Relaxed surfaces of Ba8SnO6 (I4/mmm)

Miller indices refer to the conventional cell with roughly a = 5.6 Å, c = 50.2 Å. A slab's termination, or an adsorbate's site, needn't be the most stable one. Unless it was free, the lattice is the bulk crystal's, which may come from another functional.

A (001) slab (16 Ba, 12 O and 2 Sn atoms), relaxed in RPBE with the first 18 atoms held:
30
Lattice="5.6288 0 0 0 5.6288 0 0 0 39.0045" pbc="T T F"
Ba 0 0 11.13
Ba 2.814 2.814 13.749
Sn 0 0 14.672
Ba 2.814 0 16.803
Ba 0 2.814 16.803
O 2.814 2.814 16.978
Ba 2.814 2.814 19.641
O 2.814 0 19.731
O 0 2.814 19.731
Ba 0 0 19.82
O 0 0 22.477
Ba 2.814 0 22.539
Ba 0 2.814 22.539
O 2.814 2.814 22.599
Ba 0 0 25.373
O 2.814 0 25.373
O 0 2.814 25.373
Ba 2.814 2.814 25.373
Ba 2.814 0 8.166
Ba 0 2.814 8.166
O 0 0 8.391
Sn 2.814 2.814 10.249
Ba 2.814 0 28.247
Ba 0 2.814 28.247
O 0 0 28.295
O 2.814 2.814 28.35
O 2.814 0 30.855
O 0 2.814 30.855
Ba 0 0 30.995
Ba 2.814 2.814 31.004

A (001) slab (16 Ba, 12 O and 2 Sn atoms), relaxed in RPBE with the first 25 atoms held:
30
Lattice="5.6288 0 0 0 5.6288 0 0 0 39.0045" pbc="T T F"
Ba 0 0 6.76
Ba 2.814 2.814 6.751
O 2.814 0 6.899
O 0 2.814 6.899
O 2.814 2.814 9.405
O 0 0 9.459
Ba 2.814 0 9.508
Ba 0 2.814 9.508
Ba 0 0 12.382
O 2.814 0 12.382
O 0 2.814 12.382
Ba 2.814 2.814 12.382
Ba 2.814 0 15.216
Ba 0 2.814 15.216
O 2.814 2.814 15.156
O 0 0 15.277
Ba 0 0 17.934
O 2.814 0 18.023
O 0 2.814 18.023
Ba 2.814 2.814 18.113
O 2.814 2.814 20.776
Ba 2.814 0 20.951
Ba 0 2.814 20.951
Sn 0 0 23.083
Ba 2.814 2.814 24.006
Ba 0 0 26.74
Sn 2.814 2.814 27.559
O 0 0 29.437
Ba 2.814 0 29.666
Ba 0 2.814 29.666

A (001) slab with C added as an adsorbate (16 Ba, 1 C, 12 O and 2 Sn atoms), relaxed in RPBE with the first 25 atoms held:
31
Lattice="5.6288 0 0 0 5.6288 0 0 0 39.0045" pbc="T T F"
Ba 0 0 6.76
Ba 2.814 2.814 6.751
O 2.814 0 6.899
O 0 2.814 6.899
O 2.814 2.814 9.405
O 0 0 9.459
Ba 2.814 0 9.508
Ba 0 2.814 9.508
Ba 0 0 12.382
O 2.814 0 12.382
O 0 2.814 12.382
Ba 2.814 2.814 12.382
Ba 2.814 0 15.216
Ba 0 2.814 15.216
O 2.814 2.814 15.156
O 0 0 15.277
Ba 0 0 17.934
O 2.814 0 18.023
O 0 2.814 18.023
Ba 2.814 2.814 18.113
O 2.814 2.814 20.776
Ba 2.814 0 20.951
Ba 0 2.814 20.951
Sn 0 0 23.083
Ba 2.814 2.814 24.006
Ba 5.621 0.008 26.878
Sn 2.778 2.851 27.504
O 5.506 0.123 29.433
C 2.787 2.842 29.625
Ba 2.882 0.01 29.958
Ba 5.619 2.747 29.958

A (001) slab (16 Ba, 12 O and 2 Sn atoms), relaxed in RPBE with the first 25 atoms held:
30
Lattice="5.6288 0 0 0 5.6288 0 0 0 39.0045" pbc="T T F"
Ba 0 0 6.76
Ba 2.814 2.814 6.751
O 2.814 0 6.899
O 0 2.814 6.899
O 2.814 2.814 9.405
O 0 0 9.459
Ba 2.814 0 9.508
Ba 0 2.814 9.508
Ba 0 0 12.382
O 2.814 0 12.382
O 0 2.814 12.382
Ba 2.814 2.814 12.382
Ba 2.814 0 15.216
Ba 0 2.814 15.216
O 2.814 2.814 15.156
O 0 0 15.277
Ba 0 0 17.934
O 2.814 0 18.023
O 0 2.814 18.023
Ba 2.814 2.814 18.113
O 2.814 2.814 20.776
Ba 2.814 0 20.951
Ba 0 2.814 20.951
Sn 0 0 23.083
Ba 2.814 2.814 24.006
Ba 0.008 5.621 26.731
Sn 2.799 2.829 27.568
O 5.484 0.145 29.423
Ba 0.006 2.725 29.674
Ba 2.904 5.623 29.674
